Relaxed structures from a DFT study of these cases:
- bis(ethylbenzene)molybdenum adsorbed on a full inhibitor layer of butylphosphonic acid (bound by BuPO3H2 + OH* → PC4H10O3* + H2O; 5.4 per nm²) on amorphous Al2O3 with 7.2 OH per nm²
- the reaction [C4H10O3P]* + Mo(PhEt)2 → [C4H10O3P]Mo(PhEt)* + PhEt (Mo(PhEt)2 = bis(ethylbenzene)molybdenum) at a full inhibitor layer of butylphosphonic acid (bound by BuPO3H2 + OH* → PC4H10O3* + H2O; 5.4 per nm²) on amorphous Al2O3 with 7.2 OH per nm²
- the reaction O-H* + Mo(PhEt)2 → O-Mo(PhEt)(PhEt·H)* (Mo(PhEt)2 = bis(ethylbenzene)molybdenum) at a full inhibitor layer of butylphosphonic acid (bound by BuPO3H2 + OH* → PC4H10O3* + H2O; 5.4 per nm²) on amorphous Al2O3 with 7.2 OH per nm²
- bis(ethylbenzene)molybdenum adsorbed on a full inhibitor layer of butylphosphonic acid (bound by BuPO3H2 + OH* → PC4H10O3* + H2O; 5.4 per nm²), less one molecule per cell, on amorphous Al2O3 with 7.2 OH per nm²
- the reaction [C4H10O3P]* + Mo(PhEt)2 → [C4H10O3P]Mo(PhEt)* + PhEt (Mo(PhEt)2 = bis(ethylbenzene)molybdenum) at a full inhibitor layer of butylphosphonic acid (bound by BuPO3H2 + OH* → PC4H10O3* + H2O; 5.4 per nm²), less one molecule per cell, on amorphous Al2O3 with 7.2 OH per nm²
- the reaction O-H* + Mo(PhEt)2 → O-Mo(PhEt)(PhEt·H)* (Mo(PhEt)2 = bis(ethylbenzene)molybdenum) at a full inhibitor layer of butylphosphonic acid (bound by BuPO3H2 + OH* → PC4H10O3* + H2O; 5.4 per nm²), less one molecule per cell, on amorphous Al2O3 with 7.2 OH per nm²

They can include metastable forms and reference structures, such as a clean host or a free molecule. Learned potentials proposed many of the starting structures, and made any amorphous part.

A slab (Al36C40H88MoO73P6), relaxed in r2SCAN+rVV10 with the first 52 atoms held:
244
Lattice="10.3634 0 0 -0.0736 10.699 0 0 0 37.5" pbc="T T F"
H 0.559 4.656 6
H 9.607 0.713 6.199
H 5.632 10.403 6.731
O 0.467 5.129 6.829
O 9.748 10.666 6.761
H 9.216 6.821 7.071
O 5.081 10.394 7.52
H 5.85 3.325 7.611
H 1.074 0.032 7.696
O 8.667 6.339 7.703
O 9.895 2.857 7.856
O 7.309 9.059 7.923
O 7.394 1.112 8.008
O 5.21 2.731 8.013
O 2.407 3.369 8.13
Al 9.449 4.684 8.081
Al 1.776 5.05 8.104
O 2.843 6.349 8.106
Al 8.641 10.293 8.097
O 1.708 0.529 8.281
Al 1.059 2.227 8.485
Al 5.694 1.061 8.626
O 7.882 4.029 8.639
O 9.609 8.793 8.656
Al 8.473 2.212 8.85
Al 5.698 9.097 8.78
Al 8.071 7.672 8.858
O 3.776 9.044 9.201
Al 3.864 3.176 9.336
O 0.419 4.942 9.326
O 9.387 0.712 9.424
Al 3.141 7.388 9.432
O 4.031 1.361 9.509
O 6.329 7.542 9.528
Al 2.936 10.63 9.5
O 5.972 10.427 9.972
Al 6.879 4.149 10.114
O 0.801 2.328 10.245
O 5.134 4.168 10.174
Al 10.305 8.272 10.16
O 1.593 7.613 10.329
O 9.011 7.104 10.36
O 7.605 2.534 10.503
O 2.728 4.054 10.619
Al 0.226 0.58 10.739
O 4.096 6.629 10.674
Al 0.954 4.024 10.782
O 1.936 10.629 10.955
O 7.274 5.504 11.122
Al 5.875 6.843 11.183
O 9.971 9.604 11.252
Al 4.009 4.947 11.604
Al 8.9 5.941 11.697
Al 5.878 10.209 11.691
O 10.037 4.532 11.929
Al 8.232 1.939 12.054
Al 1.991 7.287 12.102
O 6.26 8.469 12.151
O 9.887 1.357 12.252
O 4.415 0.15 12.352
O 7.177 0.536 12.507
O 4.61 3.433 12.631
O 2.461 5.629 12.59
O 5.236 5.894 12.649
Al 2.542 10.347 12.645
O 0.303 7.472 12.679
Al 10.081 9.165 12.911
Al 4.164 1.797 13.111
O 2.777 8.557 13.1
O 7.756 3.228 13.219
O 2.48 1.457 13.296
O 8.592 6.002 13.443
O 0.893 10.285 13.467
Al 6.063 3.526 13.723
Al 0.74 1.343 13.784
Al 9.457 4.387 13.823
Al 6.996 8.452 13.791
O 8.716 8.65 13.852
Al 6.883 0.729 14.272
O 5.539 1.859 14.282
O 10.292 2.818 14.342
Al 2.108 5.364 14.304
Al 4.99 6.096 14.348
Al 9.766 7.031 14.419
O 0.414 5.499 14.577
O 6.219 9.817 14.645
O 6.159 7.308 14.827
O 3.341 6.602 14.875
O 5.746 4.645 15.021
O 8.326 1.008 15.122
O 2.777 3.954 15.102
O 0.813 8.129 15.14
Al 2.608 8.265 15.063
O 3.502 9.93 15.288
Al 9.058 2.484 15.603
O 8.579 4.165 15.558
H 2.857 10.604 15.598
O 1.138 0.79 15.667
H 6.567 6.904 15.691
O 8.939 7.209 16.038
H 0.49 8.38 16.017
Al 5.156 9.795 16.038
H 8.93 10.448 16.16
H 8.959 4.622 16.366
P 3.051 3.802 16.613
O 5.927 0.381 16.94
P 0.316 0.744 16.939
O 3.152 2.266 16.85
O 6.637 2.732 16.855
Al 6.098 4.476 16.885
O 6.884 6.111 16.851
O 9.59 10.222 16.873
O 2.598 8.167 16.985
O 9.875 2.047 17.112
O 4.327 4.455 17.094
O 5.041 8.492 17.175
H 0.781 4.105 17.313
P 8.334 6.56 17.291
H 1.731 5.589 17.367
H 3.83 2.093 17.614
C 1.75 4.515 17.591
P 6.169 1.62 17.817
O 9.124 5.404 17.814
H 7.684 8.723 17.939
P 3.769 8.062 17.985
H 2.233 0.841 18.279
C 1.233 0.439 18.422
H 8.212 0.658 18.508
C 8.056 7.858 18.494
H 1.239 10.054 18.487
O 4.88 1.913 18.578
O 3.94 6.713 18.614
O 6.432 4.415 18.728
H 10.204 7.832 18.882
C 7.444 1.243 19.018
H 3.739 10.254 18.956
C 2.071 4.301 19.071
H 7.23 7.518 19.128
H 3.108 4.579 19.246
H 7.909 2.192 19.303
H 1.989 3.238 19.315
C 9.283 8.208 19.345
C 3.538 9.247 19.329
H 9.39 9.294 19.384
H 0.293 2.067 19.489
H 4.76 6.364 19.634
H 2.476 9.205 19.574
C 0.592 1.032 19.678
H 1.268 6.168 19.704
H 4.85 2.86 19.819
H 10.033 0.496 19.898
H 0.156 4.832 19.914
H 6.431 10.215 19.87
C 1.208 5.119 20.017
C 6.879 0.482 20.22
P 6.006 4.622 20.156
O 5.416 6.017 20.428
H 5.264 8.462 20.427
H 6.016 1.021 20.62
O 4.946 3.535 20.563
C 4.322 8.98 20.627
H 2.388 1.612 20.706
H 8.282 4.786 20.675
H 9.164 6.565 20.708
C 9.159 7.656 20.759
C 1.506 0.989 20.898
H 8.65 10.376 20.968
H 4.589 9.944 21.067
H 1.81 10.674 21.054
C 7.418 4.404 21.229
H 3.156 7.271 21.212
H 8.182 7.941 21.162
C 7.879 0.253 21.344
H 7.56 3.322 21.323
H 0.873 7.804 21.309
C 1.694 4.975 21.452
H 2.765 5.187 21.518
H 8.289 1.215 21.671
C 10.266 8.125 21.684
C 3.515 8.202 21.657
H 1.546 3.96 21.821
H 10.287 9.216 21.762
H 2.629 8.793 21.907
H 0.195 2.358 21.958
H 1.173 5.651 22.134
C 0.79 1.462 22.158
H 6.797 9.248 22.228
H 0.103 0.698 22.534
H 7.165 6.121 22.5
C 7.211 10.211 22.532
C 7.319 5.043 22.611
H 3.414 3.037 22.699
H 5.135 7.247 22.733
H 10.151 7.724 22.695
H 9.449 5.149 22.865
C 4.288 7.906 22.932
H 6.48 0.085 22.993
H 1.497 1.701 22.953
H 6.444 4.654 23.146
H 7.966 10.023 23.3
C 8.58 4.791 23.429
H 4.67 8.827 23.382
H 8.721 3.711 23.548
H 4.903 1.241 23.553
C 3.922 3.168 23.644
H 3.653 7.416 23.674
H 3.056 5.115 24.034
C 4.796 2.16 24.121
H 8.017 1.645 24.383
C 3.738 4.353 24.392
H 1.5 0.285 24.718
H 8.431 6.543 24.695
C 8.533 5.459 24.795
H 0.315 2.483 24.913
C 5.496 2.315 25.345
H 6.162 0.294 25.426
H 7.679 5.099 25.374
H 9.442 5.261 25.368
H 3.441 9.681 25.374
C 7.9 1.581 25.467
C 1.693 0.934 25.566
C 4.427 4.526 25.615
C 1.018 2.174 25.679
H 8.582 0.813 25.837
C 6.451 1.265 25.839
Mo 3.265 2.569 25.753
H 8.211 2.537 25.893
C 5.302 3.513 26.085
H 4.279 5.427 26.201
C 3.232 9.881 26.429
C 2.632 0.52 26.548
H 1.414 8.696 26.491
C 1.274 3.018 26.787
H 6.362 1.185 26.927
H 0.773 3.975 26.869
H 2.875 7.786 26.893
H 4.198 9.916 26.942
H 5.816 3.64 27.033
C 2.377 8.751 27.004
C 2.878 1.375 27.652
C 2.21 2.62 27.772
H 2.179 8.912 28.066
H 3.613 1.085 28.396
H 2.423 3.271 28.611

A slab (Al36C40H88MoO73P6), relaxed in r2SCAN+rVV10 with the first 52 atoms held:
244
Lattice="10.3634 0 0 -0.0736 10.699 0 0 0 37.5" pbc="T T F"
H 0.559 4.656 6
H 9.607 0.713 6.199
H 5.632 10.403 6.731
O 0.467 5.129 6.829
O 9.748 10.666 6.761
H 9.216 6.821 7.071
O 5.081 10.394 7.52
H 5.85 3.325 7.611
H 1.074 0.032 7.696
O 8.667 6.339 7.703
O 9.895 2.857 7.856
O 7.309 9.059 7.923
O 7.394 1.112 8.008
O 5.21 2.731 8.013
O 2.407 3.369 8.13
Al 9.449 4.684 8.081
Al 1.776 5.05 8.104
O 2.843 6.349 8.106
Al 8.641 10.293 8.097
O 1.708 0.529 8.281
Al 1.059 2.227 8.485
Al 5.694 1.061 8.626
O 7.882 4.029 8.639
O 9.609 8.793 8.656
Al 8.473 2.212 8.85
Al 5.698 9.097 8.78
Al 8.071 7.672 8.858
O 3.776 9.044 9.201
Al 3.864 3.176 9.336
O 0.419 4.942 9.326
O 9.387 0.712 9.424
Al 3.141 7.388 9.432
O 4.031 1.361 9.509
O 6.329 7.542 9.528
Al 2.936 10.63 9.5
O 5.972 10.427 9.972
Al 6.879 4.149 10.114
O 0.801 2.328 10.245
O 5.134 4.168 10.174
Al 10.305 8.272 10.16
O 1.593 7.613 10.329
O 9.011 7.104 10.36
O 7.605 2.534 10.503
O 2.728 4.054 10.619
Al 0.226 0.58 10.739
O 4.096 6.629 10.674
Al 0.954 4.024 10.782
O 1.936 10.629 10.955
O 7.274 5.504 11.122
Al 5.875 6.843 11.183
O 9.971 9.604 11.252
Al 4.009 4.947 11.604
Al 8.901 5.942 11.701
Al 5.878 10.211 11.691
O 10.038 4.532 11.931
Al 8.234 1.938 12.051
Al 1.991 7.283 12.1
O 6.257 8.47 12.15
O 9.889 1.356 12.254
O 4.416 0.152 12.352
O 7.18 0.534 12.507
O 4.609 3.433 12.633
O 2.461 5.627 12.595
O 5.236 5.894 12.647
Al 2.544 10.349 12.643
O 0.302 7.467 12.675
Al 10.084 9.161 12.91
Al 4.166 1.797 13.117
O 2.779 8.556 13.094
O 7.757 3.228 13.209
O 2.482 1.454 13.307
O 8.591 6.002 13.448
O 0.897 10.282 13.462
Al 6.067 3.526 13.72
Al 0.737 1.336 13.789
Al 9.453 4.381 13.828
Al 6.999 8.453 13.787
O 8.718 8.647 13.85
Al 6.891 0.73 14.271
O 5.545 1.859 14.282
O 10.299 2.816 14.349
Al 2.105 5.368 14.313
Al 4.992 6.097 14.346
Al 9.764 7.033 14.424
O 0.409 5.5 14.587
O 6.228 9.818 14.647
O 6.165 7.308 14.823
O 3.345 6.607 14.873
O 5.75 4.647 15.017
Al 2.61 8.271 15.042
O 8.332 1.004 15.124
O 2.778 3.965 15.116
O 0.814 8.132 15.126
O 3.517 9.929 15.279
O 8.568 4.147 15.548
Al 9.069 2.475 15.612
H 2.881 10.605 15.601
O 1.102 0.767 15.67
H 6.585 6.901 15.682
H 0.5 8.369 16.011
Al 5.167 9.782 16.039
O 8.949 7.254 16.06
H 8.905 10.411 16.197
H 8.955 4.608 16.363
P 3.075 3.774 16.616
O 3.187 2.23 16.801
O 6.913 6.11 16.832
O 6.639 2.72 16.855
Al 6.123 4.471 16.873
O 9.565 10.202 16.911
O 5.923 0.365 16.958
P 0.294 0.722 16.951
O 2.591 8.179 16.96
O 9.866 2.031 17.136
O 4.353 4.421 17.1
O 5.042 8.467 17.166
H 0.812 4.052 17.347
P 8.366 6.538 17.286
H 1.774 5.522 17.481
H 3.845 2.058 17.585
C 1.786 4.438 17.643
O 9.164 5.351 17.73
P 6.162 1.615 17.82
P 3.759 8.035 17.955
H 7.912 8.697 18.225
H 2.172 0.966 18.304
H 1.437 10.037 18.313
C 1.251 0.393 18.397
O 3.893 6.663 18.543
H 8.212 0.695 18.576
O 4.872 1.926 18.571
C 8.111 7.702 18.634
O 6.492 4.449 18.72
C 7.422 1.282 19.044
H 3.698 10.205 18.963
C 2.105 4.131 19.109
H 7.187 7.367 19.12
H 10.119 8.247 19.245
H 7.86 2.258 19.277
H 1.994 3.056 19.288
H 3.149 4.374 19.305
C 3.526 9.186 19.321
H 4.66 6.301 19.542
C 9.252 7.709 19.65
H 2.466 9.108 19.568
C 0.555 0.71 19.722
H 0.071 1.691 19.656
H 9.586 6.68 19.802
H 4.982 2.827 19.852
H 1.319 5.965 19.868
H 10.047 10.68 19.898
H 0.195 4.623 19.978
P 6.066 4.656 20.148
C 1.249 4.897 20.105
H 6.775 10.217 20.149
C 6.868 0.601 20.3
O 5.3 5.965 20.378
H 5.29 8.452 20.385
H 5.832 0.901 20.463
O 5.193 3.437 20.627
C 4.324 8.916 20.607
H 2.325 1.436 20.71
C 1.523 0.713 20.903
H 8.171 3.92 20.904
H 8.591 9.36 20.862
C 8.837 8.304 20.989
H 1.939 10.44 20.989
H 7.992 5.651 21.081
H 4.55 9.876 21.078
C 7.48 4.698 21.244
H 3.268 7.117 21.152
H 7.907 7.824 21.317
H 8.704 0.662 21.424
C 1.719 4.656 21.533
C 7.66 0.947 21.551
C 3.567 8.058 21.615
H 7.657 2.033 21.671
H 2.746 5.006 21.669
H 1.713 3.591 21.776
H 0.459 8.666 21.779
H 2.641 8.577 21.89
C 9.904 8.147 22.062
C 0.838 1.029 22.222
H 0.322 1.992 22.19
H 10.161 7.094 22.205
H 1.088 5.166 22.265
H 0.092 0.267 22.456
H 5.347 7.348 22.608
C 7.122 4.503 22.718
H 7.009 9.916 22.736
C 7.087 0.309 22.806
H 6.515 3.598 22.828
C 4.387 7.796 22.87
H 6.055 0.635 22.961
H 1.553 1.048 23.046
H 9.576 8.547 23.024
H 6.493 5.332 23.059
H 8.998 3.587 23.233
H 4.576 8.724 23.415
H 8.941 5.312 23.546
C 8.352 4.39 23.612
H 3.875 7.111 23.55
H 7.657 0.59 23.695
H 3.791 1.367 23.917
H 3.857 4.347 24.228
H 1.819 2.897 24.26
H 1.963 8.509 24.362
H 0.268 10.341 24.436
H 2.411 5.317 24.527
C 3.049 4.533 24.94
C 3.871 1.299 24.999
H 5.248 10.378 24.96
H 7.406 3.18 25.14
C 7.977 4.11 25.061
C 2.249 3.254 25.199
C 1.663 8.934 25.313
C 0.699 9.969 25.357
H 7.356 4.912 25.467
C 4.744 0.349 25.586
H 9.762 1.509 25.661
H 8.861 4.017 25.696
C 3.1 2.177 25.81
H 1.411 3.47 25.869
H 3.496 4.905 25.865
H 7.978 10.374 25.967
Mo 2.655 0.005 26.441
H 2.97 7.665 26.496
C 2.225 8.452 26.521
C 9.702 0.943 26.597
C 0.304 10.561 26.582
C 8.291 0.377 26.77
H 7.541 1.168 26.761
C 4.847 0.253 26.994
C 3.219 2.072 27.219
H 9.919 1.648 27.405
H 5.424 10.21 27.44
H 8.131 10.536 27.716
C 4.076 1.112 27.813
H 2.62 2.722 27.849
C 1.82 9.011 27.756
C 0.874 10.067 27.787
H 2.256 8.651 28.68
H 0.585 10.507 28.735
H 4.132 1.028 28.893

A slab (Al36C40H88MoO73P6), relaxed in r2SCAN+rVV10 with the first 52 atoms held:
244
Lattice="10.3634 0 0 -0.0736 10.699 0 0 0 37.5" pbc="T T F"
H 0.559 4.656 6
H 9.607 0.713 6.199
H 5.632 10.403 6.731
O 0.467 5.129 6.829
O 9.748 10.666 6.761
H 9.216 6.821 7.071
O 5.081 10.394 7.52
H 5.85 3.325 7.611
H 1.074 0.032 7.696
O 8.667 6.339 7.703
O 9.895 2.857 7.856
O 7.309 9.059 7.923
O 7.394 1.112 8.008
O 5.21 2.731 8.013
O 2.407 3.369 8.13
Al 9.449 4.684 8.081
Al 1.776 5.05 8.104
O 2.843 6.349 8.106
Al 8.641 10.293 8.097
O 1.708 0.529 8.281
Al 1.059 2.227 8.485
Al 5.694 1.061 8.626
O 7.882 4.029 8.639
O 9.609 8.793 8.656
Al 8.473 2.212 8.85
Al 5.698 9.097 8.78
Al 8.071 7.672 8.858
O 3.776 9.044 9.201
Al 3.864 3.176 9.336
O 0.419 4.942 9.326
O 9.387 0.712 9.424
Al 3.141 7.388 9.432
O 4.031 1.361 9.509
O 6.329 7.542 9.528
Al 2.936 10.63 9.5
O 5.972 10.427 9.972
Al 6.879 4.149 10.114
O 0.801 2.328 10.245
O 5.134 4.168 10.174
Al 10.305 8.272 10.16
O 1.593 7.613 10.329
O 9.011 7.104 10.36
O 7.605 2.534 10.503
O 2.728 4.054 10.619
Al 0.226 0.58 10.739
O 4.096 6.629 10.674
Al 0.954 4.024 10.782
O 1.936 10.629 10.955
O 7.274 5.504 11.122
Al 5.875 6.843 11.183
O 9.971 9.604 11.252
Al 4.009 4.947 11.604
Al 8.901 5.943 11.696
Al 5.88 10.209 11.69
O 10.035 4.532 11.927
Al 8.23 1.939 12.053
Al 1.988 7.277 12.1
O 9.886 1.357 12.25
O 6.258 8.471 12.154
O 4.418 0.15 12.35
O 7.178 0.535 12.511
O 4.61 3.439 12.635
O 2.462 5.621 12.6
Al 2.547 10.346 12.643
O 5.235 5.897 12.651
O 0.298 7.467 12.671
Al 10.086 9.164 12.912
Al 4.169 1.799 13.104
O 2.771 8.553 13.088
O 7.752 3.226 13.219
O 2.484 1.465 13.277
O 8.589 6.001 13.44
O 0.896 10.291 13.468
Al 6.06 3.531 13.734
Al 0.752 1.35 13.768
Al 9.454 4.39 13.817
Al 6.996 8.459 13.795
O 8.716 8.654 13.849
Al 6.879 0.733 14.273
O 5.536 1.861 14.28
O 10.297 2.818 14.327
Al 2.108 5.359 14.32
Al 4.987 6.102 14.351
Al 9.764 7.029 14.414
O 0.411 5.497 14.575
O 6.221 9.823 14.659
O 6.164 7.308 14.825
O 3.337 6.609 14.879
O 5.73 4.649 15.032
Al 2.598 8.273 15.046
O 8.313 1.013 15.138
O 0.803 8.135 15.118
O 2.757 3.961 15.162
O 3.49 9.937 15.255
O 8.568 4.157 15.546
Al 9.068 2.487 15.584
H 2.839 10.603 15.578
O 1.198 0.805 15.668
H 6.57 6.912 15.692
O 8.943 7.209 16.032
H 0.48 8.403 15.991
Al 5.131 9.804 16.032
H 8.961 10.465 16.127
H 8.947 4.61 16.362
P 3.048 3.83 16.671
O 9.627 10.234 16.833
P 0.349 0.759 16.923
O 3.175 2.296 16.926
O 6.569 2.742 16.878
Al 6.087 4.492 16.904
O 6.89 6.121 16.855
O 5.811 0.408 16.962
O 2.564 8.212 16.966
O 9.912 2.066 17.074
O 4.319 4.509 17.13
O 5.015 8.478 17.148
P 8.351 6.546 17.283
H 0.78 4.095 17.384
H 1.711 5.59 17.467
H 3.824 2.127 17.706
C 1.744 4.513 17.666
P 6.135 1.623 17.849
O 9.133 5.371 17.778
P 3.732 8.101 17.967
H 7.761 8.708 18
H 8.264 0.821 18.184
C 1.192 0.465 18.449
H 2.188 0.893 18.375
C 8.125 7.818 18.519
H 1.219 10.081 18.51
O 3.853 6.758 18.621
O 4.903 1.917 18.697
O 6.448 4.444 18.747
C 7.522 1.204 18.881
H 3.755 10.314 18.886
H 10.252 7.59 18.956
C 2.083 4.262 19.137
H 7.303 7.479 19.158
H 7.932 2.143 19.265
H 2.051 3.187 19.343
H 3.108 4.579 19.315
H 9.611 9.177 19.303
C 3.538 9.32 19.283
C 9.377 8.112 19.361
H 0.157 2.062 19.473
H 2.48 9.303 19.544
H 4.7 6.427 19.586
C 0.457 1.029 19.669
H 6.362 10.228 19.727
H 9.897 0.472 19.836
H 1.16 6.053 19.837
H 4.887 2.906 19.899
C 7.268 0.181 19.996
H 0.165 4.631 20.063
C 1.196 4.998 20.128
H 8.063 10.222 20.06
P 6.002 4.712 20.158
O 5.394 6.106 20.376
H 5.262 8.536 20.388
O 4.952 3.629 20.602
C 4.324 9.063 20.58
H 8.274 4.905 20.701
H 2.18 1.623 20.799
C 9.164 7.707 20.814
C 1.299 0.985 20.936
H 9.075 6.62 20.854
H 4.59 10.032 21.014
H 3.125 7.371 21.131
H 1.609 10.673 21.102
H 8.202 8.108 21.151
C 7.4 4.563 21.263
C 7.043 0.789 21.375
H 6.078 1.305 21.412
H 7.539 3.492 21.429
H 7.809 1.555 21.541
C 1.749 4.874 21.542
H 0.862 7.725 21.451
H 2.763 5.278 21.595
C 3.499 8.286 21.599
C 10.27 8.155 21.749
H 0.012 9.243 21.741
H 1.815 3.831 21.863
H 2.62 8.888 21.851
H 0.048 2.418 21.976
C 0.5 1.436 22.15
H 1.133 5.41 22.268
H 6.408 9.615 22.326
H 10.05 0.736 22.363
H 7.198 6.367 22.415
C 7.07 10.463 22.498
H 3.418 1.481 22.553
C 7.275 5.292 22.598
H 8.089 10.071 22.572
H 5.12 7.325 22.662
H 10.076 7.848 22.781
C 4.251 7.949 22.875
H 1.127 1.512 23.04
H 5.191 3.151 22.962
H 9.389 5.256 22.961
H 6.348 5.005 23.109
H 4.589 8.856 23.381
H 6.878 0.204 23.461
C 3.937 1.482 23.504
C 8.468 5.014 23.505
H 3.609 7.404 23.573
C 4.958 2.431 23.735
H 8.517 3.938 23.718
H 0.806 3.642 24.116
H 2.625 5.346 24.232
H 2.726 10.524 24.332
C 3.592 0.545 24.511
H 8.367 6.879 24.599
C 8.413 5.806 24.803
H 10.254 1.526 24.984
C 5.638 2.442 24.976
C 1.43 3.705 25.001
C 2.459 4.678 25.068
H 6.411 3.179 25.17
Mo 3.415 2.635 25.417
H 7.525 5.546 25.386
H 9.292 5.62 25.424
H 4.682 8.496 25.742
C 4.268 0.541 25.759
C 5.294 1.498 25.978
C 0.085 1.805 26.023
C 1.215 2.796 26.068
H 8.85 3.27 26.133
C 3.271 4.768 26.224
H 4.059 5.511 26.279
H 0.385 0.892 26.546
H 8.357 1.636 26.591
C 9.169 2.363 26.65
C 4.792 8.988 26.71
H 2.833 9.904 26.705
H 5.839 9.278 26.819
C 3.877 10.212 26.809
H 5.81 1.514 26.934
C 2.048 2.887 27.214
C 3.064 3.872 27.298
H 4.558 8.261 27.49
H 9.327 2.619 27.7
H 3.977 10.667 27.798
H 1.901 2.192 28.035
H 3.691 3.929 28.18

A slab (Al36C24H68O73P6), relaxed in r2SCAN+rVV10 with the first 52 atoms held:
207
Lattice="10.3634 0 0 -0.0736 10.699 0 0 0 32.5" pbc="T T F"
H 0.559 4.656 6
H 9.607 0.713 6.199
H 5.632 10.403 6.731
O 0.467 5.129 6.829
O 9.748 10.666 6.761
H 9.216 6.821 7.071
O 5.081 10.394 7.52
H 5.85 3.325 7.611
H 1.074 0.032 7.696
O 8.667 6.339 7.703
O 9.895 2.857 7.856
O 7.309 9.059 7.923
O 7.394 1.112 8.008
O 5.21 2.731 8.013
O 2.407 3.369 8.13
Al 9.449 4.684 8.081
Al 1.776 5.05 8.104
O 2.843 6.349 8.106
Al 8.641 10.293 8.097
O 1.708 0.529 8.281
Al 1.059 2.227 8.485
Al 5.694 1.061 8.626
O 7.882 4.029 8.639
O 9.609 8.793 8.656
Al 8.473 2.212 8.85
Al 5.698 9.097 8.78
Al 8.071 7.672 8.858
O 3.776 9.044 9.201
Al 3.864 3.176 9.336
O 0.419 4.942 9.326
O 9.387 0.712 9.424
Al 3.141 7.388 9.432
O 4.031 1.361 9.509
O 6.329 7.542 9.528
Al 2.936 10.63 9.5
O 5.972 10.427 9.972
Al 6.879 4.149 10.114
O 0.801 2.328 10.245
O 5.134 4.168 10.174
Al 10.305 8.272 10.16
O 1.593 7.613 10.329
O 9.011 7.104 10.36
O 7.605 2.534 10.503
O 2.728 4.054 10.619
Al 0.226 0.58 10.739
O 4.096 6.629 10.674
Al 0.954 4.024 10.781
O 1.936 10.629 10.955
O 7.274 5.504 11.122
Al 5.875 6.843 11.183
O 9.971 9.604 11.252
Al 4.009 4.947 11.604
Al 8.901 5.943 11.697
Al 5.881 10.209 11.691
O 10.035 4.532 11.927
Al 8.232 1.939 12.053
Al 1.988 7.276 12.101
O 6.258 8.472 12.154
O 4.418 0.149 12.35
O 9.887 1.356 12.251
O 7.18 0.535 12.51
O 4.609 3.438 12.633
O 2.461 5.62 12.6
O 5.235 5.897 12.648
Al 2.546 10.345 12.643
O 0.298 7.467 12.671
Al 10.086 9.164 12.912
Al 4.17 1.798 13.103
O 2.771 8.553 13.089
O 7.754 3.226 13.218
O 2.484 1.464 13.28
O 8.589 6.001 13.441
O 0.895 10.291 13.471
Al 6.061 3.53 13.728
Al 0.752 1.35 13.771
Al 9.454 4.388 13.818
Al 6.996 8.46 13.794
O 8.716 8.654 13.848
Al 6.883 0.735 14.274
O 5.538 1.861 14.276
O 10.296 2.818 14.331
Al 2.107 5.356 14.321
Al 4.988 6.103 14.348
Al 9.764 7.029 14.414
O 0.41 5.497 14.575
O 6.221 9.825 14.657
O 6.164 7.309 14.821
O 3.338 6.606 14.875
O 5.734 4.65 15.024
Al 2.6 8.269 15.048
O 8.316 1.012 15.142
O 0.805 8.133 15.12
O 2.751 3.96 15.169
O 3.487 9.935 15.256
Al 9.07 2.486 15.591
O 8.569 4.157 15.552
H 2.834 10.6 15.579
O 1.202 0.806 15.678
H 6.57 6.912 15.69
O 8.945 7.215 16.032
H 0.484 8.395 15.995
Al 5.129 9.805 16.028
H 8.972 10.461 16.138
H 8.95 4.613 16.364
P 3.048 3.837 16.678
O 6.892 6.122 16.849
O 9.635 10.238 16.848
P 0.356 0.765 16.936
O 3.168 2.305 16.943
O 6.566 2.734 16.858
Al 6.093 4.489 16.888
O 5.801 0.405 16.965
O 2.571 8.198 16.967
O 9.916 2.07 17.082
O 4.325 4.513 17.121
O 5.021 8.475 17.139
P 8.35 6.554 17.283
H 0.785 4.117 17.402
H 1.723 5.608 17.47
H 3.825 2.138 17.719
C 1.753 4.532 17.677
P 6.133 1.626 17.841
O 9.135 5.384 17.783
P 3.744 8.092 17.964
H 7.744 8.715 17.992
H 8.254 0.793 18.175
H 2.202 0.883 18.384
C 1.199 0.472 18.466
C 8.111 7.828 18.515
H 1.21 10.088 18.533
O 3.878 6.753 18.621
O 4.909 1.928 18.698
O 6.459 4.427 18.721
C 7.525 1.206 18.869
H 3.766 10.307 18.879
H 10.235 7.608 18.974
C 2.096 4.29 19.149
H 7.288 7.485 19.15
H 7.956 2.145 19.229
H 3.128 4.588 19.32
H 9.588 9.198 19.295
C 3.547 9.313 19.277
H 2.043 3.218 19.366
C 9.356 8.134 19.364
H 0.205 2.093 19.499
H 2.489 9.298 19.535
H 4.748 6.425 19.579
C 0.484 1.052 19.692
H 1.229 6.111 19.844
H 6.333 10.276 19.759
H 9.911 0.516 19.86
H 4.91 2.917 19.918
C 7.259 0.212 20.007
H 0.186 4.722 20.065
P 6.046 4.707 20.138
C 1.228 5.055 20.136
H 8.038 10.232 20.073
O 5.453 6.109 20.355
H 5.281 8.553 20.38
O 5.001 3.636 20.619
H 8.311 4.995 20.647
C 4.33 9.055 20.575
H 2.23 1.595 20.833
C 9.134 7.745 20.821
H 9.055 6.659 20.875
C 1.329 0.982 20.959
H 4.571 10.024 21.02
H 3.179 7.323 21.094
H 8.165 8.139 21.147
H 1.607 10.658 21.119
C 7.472 4.56 21.196
H 7.681 3.491 21.273
C 7.069 0.85 21.377
H 6.129 1.411 21.412
H 7.871 1.581 21.524
H 0.827 7.783 21.468
C 1.768 4.912 21.553
H 2.803 5.259 21.607
C 3.519 8.243 21.576
H -0.033 9.298 21.74
C 10.231 8.21 21.757
H 2.619 8.814 21.826
H 1.772 3.869 21.874
H 0.117 2.444 22.006
C 0.537 1.448 22.173
H 1.182 5.483 22.276
H 10.066 0.773 22.377
H 6.348 9.726 22.374
H 7.161 6.249 22.487
C 7.063 10.536 22.513
C 7.319 5.171 22.585
H 5.185 7.363 22.636
H 8.057 10.086 22.569
H 10.033 7.911 22.79
H 9.434 5.26 22.926
C 4.267 7.909 22.857
H 1.157 1.494 23.07
H 6.424 4.769 23.072
H 4.53 8.813 23.412
H 6.929 0.305 23.477
C 8.541 4.915 23.457
H 3.657 7.285 23.513
H 8.669 3.835 23.593
H 8.352 6.687 24.687
C 8.446 5.605 24.81
H 7.571 5.261 25.366
H 9.328 5.414 25.422
